Relaxed point defects in In7YO12 (R-3)

Each is one defect in a periodic cell, named by the atoms that it adds and removes. Nearby atoms may have rearranged, and its site needn't be the most stable one. Unless it was free, the lattice is the bulk crystal's, which may come from another functional.

One interstitial O atom (In42O73Y6, charge -1, atomic moments summing to 0.9 μB), loosely relaxed in r2SCAN:
121
Lattice="8.317 4.8018 0 8.317 -4.8018 0 2.7723 -1.6006 -19.4819" pbc="T T T"
Y 5.569 -3.166 -19.043
Y 8.309 1.601 -19.021
Y 11.039 -3.303 -18.866
O 12.351 -5.018 -18.391
O 8.884 -3.278 -18.364
O 14.596 -3.346 -18.24
O 11.925 -1.412 -18.169
O 17.501 -1.364 -18.223
O 6.44 -1.337 -18.233
O 14.98 -0.081 -18.23
O 9.474 -0.031 -18.178
O 11.873 1.413 -18.202
In 2.799 -1.607 -17.349
In 8.305 -1.563 -17.295
In 13.854 -1.596 -17.292
In 8.35 -4.756 -16.69
O 10.692 -4.353 -16.7
In 5.512 0.023 -16.698
In 11.084 0.01 -16.633
O 7.462 -2.985 -15.789
O 15.507 -1.597 -15.789
O 7.465 -0.124 -15.761
O 13.027 -0.147 -15.757
O 10.259 1.826 -15.778
O 13.054 -3.019 -15.74
O 4.388 -1.57 -15.749
O 9.943 -1.555 -15.737
O 9.607 -5.007 -14.952
In 5.542 -3.186 -14.904
In 11.041 -3.217 -14.896
In 8.31 1.641 -14.869
In 8.296 -1.565 -14.211
In 13.861 -1.6 -14.218
In 11.084 3.17 -14.158
O 14.71 0.18 -13.364
O 11.902 -4.622 -13.343
O 6.349 -1.775 -13.348
O 11.932 -1.775 -13.329
O 9.129 0.184 -13.33
O 6.66 1.612 -13.318
O 12.221 1.578 -13.335
O 9.435 -3.031 -13.201
O 9.165 2.912 -13.203
In 8.387 -4.793 -12.602
In 5.536 0.002 -12.506
In 11.076 -0.015 -12.483
In 11.104 -3.184 -11.773
In 13.888 1.581 -11.797
In 8.304 1.583 -11.739
O 9.985 -4.811 -10.946
O 7.51 -3.395 -10.939
O 13.049 -3.394 -10.917
O 4.729 -1.438 -10.938
O 10.3 -1.417 -10.882
O 15.806 -1.414 -10.938
O 7.189 -0.026 -10.925
O 12.748 0.001 -10.923
O 10.271 1.393 -10.893
In 8.331 -1.624 -10.089
In 13.87 -1.604 -10.083
In 11.095 3.187 -10.091
In 5.55 -0.018 -9.379
In 11.099 -0.006 -9.358
In 16.639 -0.014 -9.42
O 9.139 -3.041 -8.521
O 6.675 -1.619 -8.519
O 12.225 -1.612 -8.51
O 3.599 -0.192 -8.516
O 9.138 -0.194 -8.505
O 14.695 -0.193 -8.509
O 6.373 1.767 -8.523
O 11.92 1.776 -8.511
O 9.446 3.192 -8.524
In 11.091 -3.214 -7.671
In 8.322 1.591 -7.669
In 13.871 1.584 -7.664
In 8.316 -1.612 -6.96
In 13.867 -1.615 -6.96
In 11.091 3.191 -6.963
O 10.261 -4.635 -6.11
O 7.196 -3.216 -6.102
O 12.74 -3.218 -6.111
O 4.729 -1.789 -6.104
O 10.273 -1.79 -6.111
O 7.487 0.168 -6.114
O 13.038 0.164 -6.106
O 9.971 1.582 -6.11
O 7.501 3.012 -6.105
In 5.545 -0.011 -5.237
In 11.09 -0.018 -5.237
In 16.632 -0.011 -5.234
In 11.083 -3.214 -4.562
In 8.317 1.581 -4.561
In 13.863 1.59 -4.556
O 9.142 -3.377 -3.675
O 11.908 -1.454 -3.677
O 6.378 -1.447 -3.685
O 3.889 -0.006 -3.7
O 9.423 -0.021 -3.69
O 14.973 -0.01 -3.679
O 6.377 1.414 -3.688
O 11.911 1.412 -3.697
O 9.133 3.357 -3.701
In 13.87 -1.62 -2.781
In 11.08 3.188 -2.811
In 8.312 -1.615 -2.731
In 5.551 -0.023 -2.139
In 11.073 -0.004 -2.142
In 16.636 -0.017 -2.131
O 4.371 -1.56 -1.306
O 12.978 -0.257 -1.257
O 1.925 -0.235 -1.295
O 7.56 -3.069 -1.215
O 9.91 -1.503 -1.213
O 7.427 -0.267 -1.21
O 4.835 1.747 -1.244
O 10.322 1.759 -1.248
O 7.185 3.243 -1.235
Y 11.097 -3.18 -0.487
Y 8.322 1.542 -0.382
Y 13.832 1.598 -0.444

One interstitial Y atom (In42O72Y7, charge +3), loosely relaxed in r2SCAN:
121
Lattice="8.317 4.8018 0 8.317 -4.8018 0 2.7723 -1.6006 -19.4819" pbc="T T T"
Y 16.52 -3.165 -18.957
Y 11.153 -3.112 -18.963
Y 13.884 1.52 -18.961
O 14.482 -3.369 -18.277
O 11.99 -1.243 -18.276
O 15.082 -0.143 -18.275
O 12.121 -4.961 -18.175
O 9.086 -3.379 -18.247
O 6.377 -1.359 -18.246
O 17.639 -1.403 -18.173
O 9.473 -0.017 -18.242
O 11.801 1.598 -18.18
In 8.313 -1.589 -17.329
In 13.854 -1.584 -17.274
In 2.769 -1.588 -16.748
In 8.298 -4.764 -16.642
In 5.568 0.015 -16.642
In 11.068 -0.011 -16.64
O 7.444 -2.996 -15.831
O 12.981 -3.016 -15.829
O 9.971 -1.637 -15.829
O 15.539 -1.632 -15.834
O 7.526 -0.133 -15.829
O 13.054 -0.118 -15.825
O 10.147 -4.951 -15.58
O 4.491 -1.497 -15.586
O 10.305 1.682 -15.585
In 5.551 -3.19 -14.831
In 11.079 -3.177 -14.83
In 8.305 1.604 -14.831
In 8.312 -1.586 -14.21
In 13.855 -1.589 -14.196
In 2.769 -1.587 -13.848
O 11.914 -1.755 -13.362
O 14.683 0.179 -13.371
O 6.651 1.613 -13.372
O 11.918 -4.569 -13.302
O 9.433 -3.159 -13.33
O 6.388 -1.78 -13.328
O 9.113 0.176 -13.33
O 12.235 1.58 -13.299
O 9.095 3.026 -13.296
In 8.302 -4.763 -12.487
In 5.569 0.008 -12.48
In 11.069 -0.011 -12.471
In 5.542 -3.199 -11.738
In 11.095 -3.178 -11.738
In 8.303 1.615 -11.738
O 9.965 -4.801 -10.958
O 4.705 -1.406 -10.964
O 7.493 -3.374 -10.933
O 13.049 -3.368 -10.938
O 10.267 -1.407 -10.928
O 15.801 -1.398 -10.941
O 7.185 0.014 -10.936
O 12.731 0.003 -10.927
O 10.272 1.444 -10.946
In 2.769 -1.583 -10.073
In 8.309 -1.589 -10.1
In 13.861 -1.59 -10.089
In 8.313 -4.791 -9.403
In 5.538 0.017 -9.386
In 11.089 0.016 -9.376
O 9.127 -3.017 -8.53
O 6.668 -1.577 -8.548
O 12.213 -1.588 -8.54
O 3.598 -0.176 -8.534
O 9.131 -0.166 -8.548
O 14.693 -0.167 -8.512
O 6.349 1.794 -8.538
O 11.905 1.801 -8.543
O 9.433 3.228 -8.517
In 5.538 -3.177 -7.737
In 11.096 -3.189 -7.737
In 8.304 1.604 -7.738
In 8.329 -1.562 -7.004
In 13.829 -1.582 -6.996
In 11.095 3.19 -6.989
O 10.302 -4.599 -6.18
O 7.162 -3.151 -6.176
O 7.48 2.996 -6.174
O 12.746 -3.187 -6.104
O 4.713 -1.753 -6.105
O 10.284 -1.749 -6.145
O 7.483 0.182 -6.113
O 13.01 0.206 -6.147
O 9.964 1.585 -6.145
In 8.31 -4.787 -5.629
In 5.541 0.015 -5.28
In 11.085 0.012 -5.266
In 5.528 -3.185 -4.644
In 11.091 -3.177 -4.644
In 8.317 1.604 -4.645
O 9.091 -3.254 -3.89
O 14.906 -0.075 -3.89
O 9.249 3.378 -3.896
O 6.339 -1.455 -3.65
O 11.869 -1.44 -3.647
O 3.855 0.058 -3.643
O 9.423 0.063 -3.646
O 6.413 1.444 -3.646
O 11.952 1.422 -3.644
In 8.325 -1.562 -2.835
In 13.828 -1.586 -2.833
In 11.097 3.19 -2.834
In 8.311 -4.787 -2.728
In 5.539 0.015 -2.202
In 11.08 0.014 -2.146
O 7.59 -3.169 -1.297
O 1.751 -0.17 -1.3
O 7.271 3.386 -1.304
O 9.919 -1.555 -1.232
O 4.31 -1.426 -1.2
O 7.403 -0.328 -1.2
O 13.017 -0.212 -1.229
O 4.907 1.799 -1.198
O 10.309 1.806 -1.229
Y 11.186 -3.211 -0.517
Y 5.506 -3.09 -0.514
Y 8.24 1.541 -0.512
Y 8.306 -4.788 0.002

One interstitial In atom (In43O72Y6, charge +3), loosely relaxed in r2SCAN:
121
Lattice="8.317 4.8018 0 8.317 -4.8018 0 2.7723 -1.6006 -19.4819" pbc="T T T"
Y 11.007 -3.178 -18.976
Y 5.606 -3.143 -18.98
Y 8.341 1.52 -18.976
O 8.96 -3.389 -18.281
O 6.449 -1.263 -18.28
O 9.548 -0.151 -18.281
O 12.254 -4.838 -18.244
O 14.563 -3.198 -18.232
O 12.134 -1.407 -18.23
O 17.481 -1.374 -18.248
O 14.901 -0.199 -18.229
O 11.862 1.413 -18.25
In 2.778 -1.601 -17.333
In 8.32 -1.601 -17.294
In 13.867 -1.601 -16.805
In 8.357 -4.807 -16.651
In 11.08 0.035 -16.651
In 5.525 -0.029 -16.649
O 10.01 -1.643 -15.853
O 10.308 -4.951 -15.829
O 7.445 -3.036 -15.849
O 4.433 -1.649 -15.83
O 7.515 -0.127 -15.847
O 10.227 1.794 -15.832
O 13.082 -3.123 -15.617
O 15.581 -1.52 -15.619
O 12.939 -0.164 -15.613
In 5.543 -3.193 -14.843
In 11.086 -3.21 -14.844
In 8.33 1.599 -14.844
In 2.774 -1.599 -14.213
In 8.318 -1.601 -14.213
In 13.866 -1.601 -13.887
O 9.429 -3.201 -13.384
O 6.377 -1.768 -13.376
O 9.144 0.166 -13.383
O 11.896 -4.635 -13.341
O 11.878 -1.788 -13.311
O 14.696 0.217 -13.317
O 6.695 1.569 -13.314
O 12.213 1.625 -13.341
O 9.162 3.011 -13.338
In 8.346 -4.804 -12.487
In 5.533 -0.023 -12.479
In 11.08 0.023 -12.493
In 5.554 -3.193 -11.749
In 11.083 -3.2 -11.749
In 8.319 1.593 -11.749
O 13.051 -3.373 -10.95
O 15.801 -1.417 -10.968
O 12.742 -0.011 -10.963
O 9.964 -4.8 -10.943
O 7.509 -3.381 -10.944
O 4.728 -1.42 -10.936
O 10.263 -1.412 -10.949
O 7.193 -0.009 -10.934
O 10.271 1.415 -10.941
In 8.322 -1.604 -10.094
In 13.864 -1.597 -10.079
In 11.087 3.2 -10.104
In 8.316 -4.798 -9.391
In 5.55 0.003 -9.381
In 11.09 -0.003 -9.406
O 9.445 3.211 -8.55
O 9.128 -3.021 -8.54
O 6.673 -1.602 -8.542
O 12.212 -1.588 -8.522
O 3.592 -0.179 -8.548
O 9.153 -0.183 -8.517
O 14.692 -0.188 -8.536
O 6.367 1.787 -8.544
O 11.904 1.773 -8.534
In 5.554 -3.202 -7.736
In 11.083 -3.209 -7.736
In 8.318 1.609 -7.736
In 2.787 -1.577 -7.006
In 8.291 -1.598 -6.998
In 13.874 -1.623 -6.991
O 10.258 -1.816 -6.168
O 13.077 0.188 -6.174
O 9.942 1.633 -6.171
O 10.26 -4.634 -6.11
O 7.208 -3.201 -6.1
O 12.742 -3.225 -6.144
O 4.741 -1.767 -6.144
O 7.474 0.191 -6.146
O 7.493 3.036 -6.102
In 11.089 0.001 -5.599
In 8.319 -4.801 -5.272
In 5.546 -0.002 -5.272
In 5.551 -3.192 -4.64
In 11.095 -3.21 -4.641
In 8.307 1.602 -4.641
O 12.016 -1.437 -3.872
O 9.372 -0.081 -3.867
O 11.872 1.522 -3.869
O 6.33 -1.452 -3.656
O 3.888 0.048 -3.655
O 6.411 1.407 -3.653
O 9.194 -3.367 -3.636
O 14.945 0.043 -3.632
O 9.123 3.329 -3.639
In 2.796 -1.573 -2.836
In 8.281 -1.596 -2.835
In 13.875 -1.634 -2.834
In 11.087 0 -2.682
In 8.319 -4.802 -2.191
In 5.543 0.001 -2.152
O 10.055 -1.4 -1.256
O 12.823 -0.193 -1.257
O 10.393 1.599 -1.254
O 7.681 -3.013 -1.204
O 4.385 -1.564 -1.24
O 1.872 -0.337 -1.204
O 7.474 -0.227 -1.238
O 4.776 1.788 -1.235
O 7.091 3.352 -1.205
Y 11.032 -3.259 -0.505
Y 5.633 -3.224 -0.51
Y 8.298 1.681 -0.509
In 11.093 0.001 -0.002

One interstitial In atom (In43O72Y6, charge +1), loosely relaxed in r2SCAN:
121
Lattice="8.317 4.8018 0 8.317 -4.8018 0 2.7723 -1.6006 -19.4819" pbc="T T T"
Y 5.582 -3.176 -19.056
Y 11.057 -3.166 -19.058
Y 8.318 1.572 -19.065
O 12.275 -4.825 -18.306
O 9.022 -3.342 -18.273
O 6.45 -1.326 -18.272
O 17.465 -1.347 -18.313
O 9.482 -0.105 -18.273
O 11.852 1.406 -18.315
O 14.625 -3.342 -18.231
O 11.976 -1.368 -18.233
O 15 -0.065 -18.231
In 2.775 -1.589 -17.675
In 8.318 -1.591 -17.323
In 13.865 -1.594 -17.33
In 8.307 -4.788 -16.747
In 5.556 0.015 -16.746
In 11.095 -0.002 -16.749
O 10.338 -4.851 -16.033
O 4.491 -1.713 -16.034
O 10.126 1.784 -16.042
O 13.051 -3.051 -15.768
O 7.53 -3.038 -15.762
O 9.972 -1.553 -15.766
O 15.541 -1.569 -15.766
O 7.459 -0.192 -15.758
O 13.01 -0.157 -15.766
In 5.582 -3.199 -14.933
In 11.085 -3.158 -14.937
In 8.292 1.578 -14.939
In 2.77 -1.6 -14.832
In 13.866 -1.591 -14.252
In 8.325 -1.595 -14.21
O 11.897 -4.785 -13.408
O 12.079 1.716 -13.415
O 9.306 3.099 -13.403
O 9.481 -3.211 -13.343
O 6.344 -1.791 -13.337
O 11.938 -1.832 -13.348
O 9.144 0.223 -13.346
O 14.62 0.199 -13.346
O 6.72 1.664 -13.347
In 11.111 -0.047 -12.543
In 16.579 0.026 -12.544
In 5.6 0.051 -12.543
In 2.785 -1.587 -12.151
In 5.621 -3.209 -11.739
In 11.081 -3.125 -11.746
In 8.279 1.569 -11.749
O 13.046 -3.409 -10.956
O 15.856 -1.391 -10.958
O 12.711 0.032 -10.957
O 10.105 -4.891 -10.909
O 7.577 -3.383 -10.945
O 4.583 -1.475 -10.907
O 10.258 -1.342 -10.948
O 7.154 -0.037 -10.948
O 10.299 1.597 -10.911
In 13.871 -1.59 -10.093
In 8.327 -1.585 -10.046
In 2.778 -1.59 -9.496
In 8.286 -4.777 -9.337
In 5.578 0.044 -9.337
In 11.112 -0.024 -9.336
O 9.177 -3.006 -8.537
O 6.662 -1.611 -8.538
O 12.234 -1.633 -8.542
O 9.135 -0.136 -8.534
O 14.647 -0.15 -8.541
O 6.407 1.826 -8.545
O 3.722 -0.17 -8.286
O 11.856 1.689 -8.288
O 9.392 3.326 -8.291
In 5.561 -3.19 -7.602
In 11.098 -3.18 -7.603
In 8.317 1.614 -7.605
In 8.325 -1.581 -6.944
In 13.868 -1.583 -6.95
In 2.781 -1.582 -6.615
O 7.211 -3.187 -6.104
O 12.745 -3.16 -6.066
O 10.274 -1.75 -6.104
O 7.49 0.189 -6.108
O 13.065 0.181 -6.069
O 7.482 3.03 -6.067
O 10.255 -4.567 -6.042
O 4.775 -1.767 -6.04
O 9.945 1.585 -6.04
In 8.297 -4.789 -5.232
In 5.558 0.041 -5.227
In 11.111 0 -5.23
In 5.564 -3.185 -4.523
In 11.085 -3.171 -4.524
In 8.314 1.604 -4.524
O 9.142 -3.354 -3.672
O 6.377 -1.412 -3.676
O 11.911 -1.414 -3.675
O 3.882 0.013 -3.692
O 9.436 0.012 -3.676
O 14.983 0.021 -3.669
O 6.38 1.441 -3.67
O 11.921 1.455 -3.693
O 9.151 3.386 -3.692
In 2.773 -1.584 -2.792
In 8.319 -1.587 -2.8
In 13.865 -1.586 -2.81
In 8.322 -4.785 -2.162
In 5.545 0.011 -2.156
In 11.089 0.017 -2.16
O 4.386 -1.509 -1.269
O 9.924 -1.493 -1.253
O 7.439 -0.231 -1.262
O 12.982 -0.241 -1.262
O 4.805 1.778 -1.273
O 10.366 1.781 -1.257
O 7.178 3.287 -1.255
O 7.571 -3.037 -1.238
O 1.894 -0.213 -1.243
Y 11.092 -3.164 -0.495
Y 8.335 1.6 -0.499
Y 13.846 1.604 -0.496

One interstitial In atom (In43O72Y6, charge +2, atomic moments summing to 0.8 μB), loosely relaxed in r2SCAN:
121
Lattice="8.317 4.8018 0 8.317 -4.8018 0 2.7723 -1.6006 -19.4819" pbc="T T T"
Y 5.585 -3.175 -19.061
Y 11.058 -3.162 -19.066
Y 8.315 1.572 -19.073
O 12.275 -4.82 -18.293
O 9.03 -3.344 -18.257
O 17.462 -1.352 -18.298
O 6.449 -1.329 -18.256
O 9.483 -0.097 -18.258
O 11.857 1.406 -18.3
O 14.627 -3.342 -18.217
O 11.977 -1.369 -18.217
O 15.002 -0.059 -18.215
In 2.776 -1.587 -17.691
In 8.322 -1.59 -17.324
In 13.868 -1.593 -17.33
In 8.31 -4.787 -16.743
In 5.559 0.016 -16.743
In 11.096 -0.002 -16.745
O 10.333 -4.855 -16.003
O 4.497 -1.706 -16.004
O 10.138 1.78 -16.008
O 13.053 -3.051 -15.749
O 7.537 -3.037 -15.745
O 15.546 -1.566 -15.746
O 9.973 -1.549 -15.747
O 7.461 -0.192 -15.741
O 13.009 -0.157 -15.746
In 5.59 -3.201 -14.935
In 11.084 -3.156 -14.937
In 8.293 1.578 -14.938
In 2.777 -1.596 -14.812
In 13.868 -1.591 -14.252
In 8.325 -1.592 -14.213
O 11.904 -4.79 -13.396
O 12.072 1.713 -13.396
O 9.305 3.106 -13.39
O 9.481 -3.204 -13.329
O 6.347 -1.794 -13.325
O 11.938 -1.833 -13.337
O 9.139 0.224 -13.332
O 14.625 0.201 -13.338
O 6.716 1.661 -13.338
In 8.271 -4.774 -12.545
In 5.595 0.045 -12.543
In 11.106 -0.045 -12.546
In 2.782 -1.589 -12.16
In 8.278 1.576 -11.751
In 5.612 -3.21 -11.745
In 11.084 -3.129 -11.748
O 7.57 -3.386 -10.95
O 13.048 -3.409 -10.962
O 15.851 -1.387 -10.967
O 10.258 -1.344 -10.954
O 7.153 -0.034 -10.952
O 12.71 0.029 -10.966
O 10.116 -4.892 -10.92
O 4.573 -1.483 -10.921
O 10.292 1.607 -10.92
In 13.868 -1.589 -10.093
In 8.324 -1.586 -10.049
In 2.776 -1.585 -9.502
In 8.281 -4.777 -9.341
In 5.578 0.045 -9.34
In 11.11 -0.024 -9.342
O 9.176 -3.008 -8.554
O 6.657 -1.613 -8.555
O 12.231 -1.632 -8.556
O 14.644 -0.151 -8.554
O 6.405 1.828 -8.559
O 9.133 -0.135 -8.55
O 3.719 -0.163 -8.306
O 11.859 1.69 -8.311
O 9.384 3.321 -8.312
In 5.559 -3.193 -7.607
In 11.097 -3.176 -7.608
In 8.314 1.613 -7.609
In 8.322 -1.583 -6.945
In 13.866 -1.585 -6.949
In 2.779 -1.583 -6.596
O 10.252 -4.563 -6.056
O 7.209 -3.191 -6.119
O 12.743 -3.166 -6.081
O 4.777 -1.769 -6.052
O 10.273 -1.752 -6.118
O 7.488 0.19 -6.124
O 13.062 0.184 -6.084
O 9.943 1.58 -6.054
O 7.483 3.028 -6.081
In 5.559 0.041 -5.225
In 11.11 -0.005 -5.227
In 16.61 0.012 -5.229
In 5.562 -3.185 -4.517
In 11.086 -3.173 -4.518
In 8.314 1.605 -4.518
O 9.138 -3.354 -3.683
O 6.38 -1.41 -3.686
O 11.914 -1.413 -3.684
O 3.882 0.008 -3.703
O 9.435 0.009 -3.686
O 14.982 0.018 -3.678
O 6.377 1.442 -3.679
O 11.916 1.455 -3.704
O 9.156 3.388 -3.703
In 2.774 -1.585 -2.787
In 8.32 -1.588 -2.798
In 13.866 -1.587 -2.806
In 8.322 -4.786 -2.162
In 5.545 0.01 -2.155
In 11.089 0.016 -2.159
O 4.391 -1.512 -1.268
O 9.928 -1.496 -1.254
O 7.44 -0.227 -1.264
O 12.982 -0.238 -1.263
O 4.804 1.776 -1.275
O 10.368 1.779 -1.255
O 7.181 3.286 -1.254
O 7.572 -3.038 -1.239
O 1.894 -0.212 -1.244
Y 11.093 -3.167 -0.492
Y 8.338 1.602 -0.495
Y 13.851 1.602 -0.492

O in place of one Y atom (In42O73Y5, charge +1, atomic moments summing to 1.7 μB), loosely relaxed in r2SCAN:
120
Lattice="8.317 4.8018 0 8.317 -4.8018 0 2.7723 -1.6006 -19.4819" pbc="T T T"
Y 11.105 -3.245 -19.13
Y 8.266 1.601 -19.078
O 13.653 1.318 -18.651
O 12.213 -4.936 -18.234
O 9.04 -3.377 -18.199
O 14.562 -3.346 -18.204
O 11.928 -1.406 -18.193
O 17.401 -1.322 -18.161
O 6.526 -1.22 -18.157
O 9.596 0.05 -18.164
O 14.489 0.299 -18.198
O 12.323 1.319 -18.131
In 2.752 -1.552 -17.269
In 8.381 -1.578 -17.312
In 13.771 -1.668 -17.23
In 8.405 -4.747 -16.56
In 11.081 -0.087 -16.56
In 5.558 -0.01 -16.637
O 15.507 -1.541 -15.854
O 10.32 1.782 -15.862
O 7.493 -3.018 -15.777
O 4.434 -1.607 -15.772
O 7.54 -0.146 -15.767
O 10.314 -4.97 -15.724
O 13.045 -3.067 -15.719
O 9.967 -1.66 -15.749
O 13.013 -0.222 -15.71
In 8.331 1.634 -14.932
In 13.869 1.593 -14.914
In 11.111 -3.207 -14.822
In 2.814 -1.601 -14.168
In 8.317 -1.583 -14.184
In 13.87 -1.591 -14.146
O 6.368 -1.772 -13.365
O 9.175 0.207 -13.399
O 14.706 0.192 -13.372
O 6.694 1.61 -13.382
O 12.227 1.589 -13.37
O 9.148 3.032 -13.411
O 11.922 -4.624 -13.324
O 9.443 -3.187 -13.341
O 11.922 -1.786 -13.322
In 8.333 -4.794 -12.49
In 5.565 0.008 -12.491
In 11.1 0.002 -12.482
In 5.559 -3.193 -11.789
In 8.335 1.606 -11.806
In 11.098 -3.196 -11.742
O 9.973 -4.809 -10.953
O 13.065 -3.377 -10.951
O 4.736 -1.415 -10.956
O 15.827 -1.416 -10.977
O 7.212 0.003 -10.97
O 12.752 0.005 -10.959
O 10.281 1.428 -10.961
O 7.509 -3.379 -10.948
O 10.271 -1.408 -10.949
In 2.787 -1.601 -10.089
In 8.32 -1.596 -10.087
In 13.878 -1.592 -10.098
In 8.328 -4.798 -9.379
In 5.552 0.005 -9.384
In 11.096 0.006 -9.378
O 12.219 -1.599 -8.556
O 14.689 -0.176 -8.553
O 6.374 1.789 -8.563
O 11.915 1.789 -8.552
O 9.448 3.201 -8.551
O 9.144 -3.01 -8.548
O 6.676 -1.594 -8.543
O 3.598 -0.175 -8.549
O 9.142 -0.18 -8.542
In 5.551 -3.198 -7.699
In 11.096 -3.195 -7.699
In 8.32 1.602 -7.706
In 2.771 -1.594 -6.978
In 8.32 -1.598 -6.97
In 13.863 -1.597 -6.99
O 10.254 -4.609 -6.164
O 12.738 -3.195 -6.152
O 13.048 0.187 -6.159
O 9.968 1.591 -6.153
O 7.495 3.019 -6.157
O 7.19 -3.207 -6.137
O 4.728 -1.775 -6.147
O 10.279 -1.765 -6.127
O 7.494 0.19 -6.141
In 5.533 0.01 -5.299
In 11.113 0.019 -5.295
In 16.627 -0.015 -5.295
In 5.536 -3.182 -4.587
In 11.067 -3.211 -4.598
In 8.332 1.602 -4.602
O 9.096 -3.362 -3.752
O 6.393 -1.399 -3.756
O 9.119 3.367 -3.76
O 11.94 -1.448 -3.732
O 3.876 0.022 -3.749
O 9.434 -0.018 -3.708
O 14.935 -0.012 -3.716
O 6.387 1.446 -3.715
O 11.92 1.412 -3.731
In 2.764 -1.592 -2.789
In 8.303 -1.611 -2.83
In 13.868 -1.613 -2.803
In 11.114 -0.149 -2.212
In 5.595 0.047 -2.226
In 16.53 0.03 -2.215
O 10.329 1.632 -1.454
O 4.42 -1.436 -1.395
O 1.743 -0.29 -1.383
O 7.402 -3 -1.281
O 9.955 -1.692 -1.28
O 7.506 -0.158 -1.251
O 4.774 1.773 -1.265
O 12.974 -0.182 -1.204
O 7.168 3.263 -1.201
Y 5.375 -3.05 -0.434
Y 2.767 1.299 -0.436
Y 8.421 1.645 -0.427

O in place of one Y atom (In42O73Y5, charge -1), loosely relaxed in r2SCAN:
120
Lattice="8.317 4.8018 0 8.317 -4.8018 0 2.7723 -1.6006 -19.4819" pbc="T T T"
Y 11.079 -3.205 -19.167
Y 8.307 1.625 -19.119
O 12.199 -4.868 -18.21
O 14.62 -3.421 -18.206
O 9.068 -3.328 -18.222
O 11.949 -1.357 -18.209
O 17.503 -1.368 -18.191
O 9.56 0.034 -18.171
O 6.349 -1.426 -18.065
O 14.966 -0.08 -18.089
O 12.287 1.517 -18.115
O 13.713 1.61 -18.05
In 8.337 -1.587 -17.318
In 13.843 -1.643 -17.313
In 2.752 -1.527 -17.252
In 8.305 -4.794 -16.659
In 11.089 -0.066 -16.606
In 5.538 0.019 -16.643
O 13.02 -3.034 -15.751
O 7.516 -0.171 -15.768
O 10.311 1.767 -15.806
O 10.234 -4.968 -15.716
O 7.524 -3.028 -15.731
O 4.404 -1.553 -15.716
O 9.97 -1.629 -15.743
O 15.52 -1.62 -15.749
O 13.011 -0.207 -15.723
In 5.548 -3.2 -14.979
In 11.086 -3.211 -14.868
In 8.339 1.601 -14.92
In 2.789 -1.603 -14.178
In 8.309 -1.609 -14.204
In 13.87 -1.602 -14.202
O 6.357 -1.777 -13.365
O 9.149 0.177 -13.37
O 14.691 0.183 -13.371
O 6.674 1.593 -13.355
O 12.217 1.586 -13.366
O 9.152 3.009 -13.353
O 11.905 -4.623 -13.329
O 9.444 -3.192 -13.327
O 11.923 -1.791 -13.331
In 5.548 -0.003 -12.502
In 11.096 -0.007 -12.501
In 16.636 -0.004 -12.511
In 5.549 -3.203 -11.826
In 11.091 -3.203 -11.774
In 8.319 1.594 -11.801
O 9.966 -4.812 -10.953
O 7.497 -3.385 -10.957
O 4.725 -1.427 -10.962
O 10.269 -1.419 -10.951
O 15.814 -1.424 -10.968
O 7.2 -0.007 -10.957
O 12.744 0.001 -10.959
O 10.272 1.417 -10.956
O 13.048 -3.387 -10.946
In 8.317 -1.607 -10.093
In 13.866 -1.6 -10.104
In 11.094 3.195 -10.095
In 5.545 -0.003 -9.39
In 11.089 0.002 -9.389
In 16.637 -0.003 -9.395
O 9.138 -3.02 -8.562
O 6.672 -1.603 -8.557
O 12.214 -1.605 -8.568
O 3.589 -0.18 -8.558
O 9.136 -0.184 -8.552
O 14.683 -0.181 -8.562
O 6.368 1.782 -8.57
O 11.912 1.783 -8.561
O 9.441 3.193 -8.562
In 5.548 -3.204 -7.701
In 11.088 -3.199 -7.7
In 8.314 1.595 -7.7
In 2.769 -1.599 -6.976
In 8.316 -1.601 -6.969
In 13.861 -1.599 -6.992
O 10.247 -4.616 -6.181
O 7.189 -3.215 -6.16
O 12.733 -3.2 -6.174
O 4.734 -1.769 -6.175
O 10.281 -1.774 -6.159
O 7.481 0.188 -6.165
O 13.038 0.183 -6.177
O 9.968 1.583 -6.175
O 7.497 3.018 -6.172
In 5.524 0.014 -5.289
In 11.108 0.01 -5.284
In 16.627 -0.021 -5.284
In 5.532 -3.171 -4.586
In 11.06 -3.218 -4.59
In 8.342 1.593 -4.592
O 9.084 -3.356 -3.779
O 6.398 -1.385 -3.78
O 11.935 -1.448 -3.759
O 3.869 0.018 -3.765
O 9.442 -0.05 -3.778
O 14.942 -0.007 -3.757
O 11.927 1.434 -3.757
O 6.373 1.466 -3.758
O 9.126 3.36 -3.765
In 8.311 -1.599 -2.834
In 13.86 -1.597 -2.813
In 11.075 3.208 -2.716
In 11.096 -0.138 -2.206
In 5.648 0.08 -2.217
In 16.496 0.078 -2.201
O 4.42 -1.308 -1.359
O 1.69 -0.276 -1.368
O 10.467 1.623 -1.37
O 7.345 -2.955 -1.304
O 9.971 -1.733 -1.299
O 13.018 -0.194 -1.28
O 7.594 -0.077 -1.306
O 4.764 1.775 -1.266
O 7.185 3.239 -1.263
Y 5.213 -3.007 -0.398
Y 2.775 1.258 -0.406
Y 8.589 1.742 -0.436
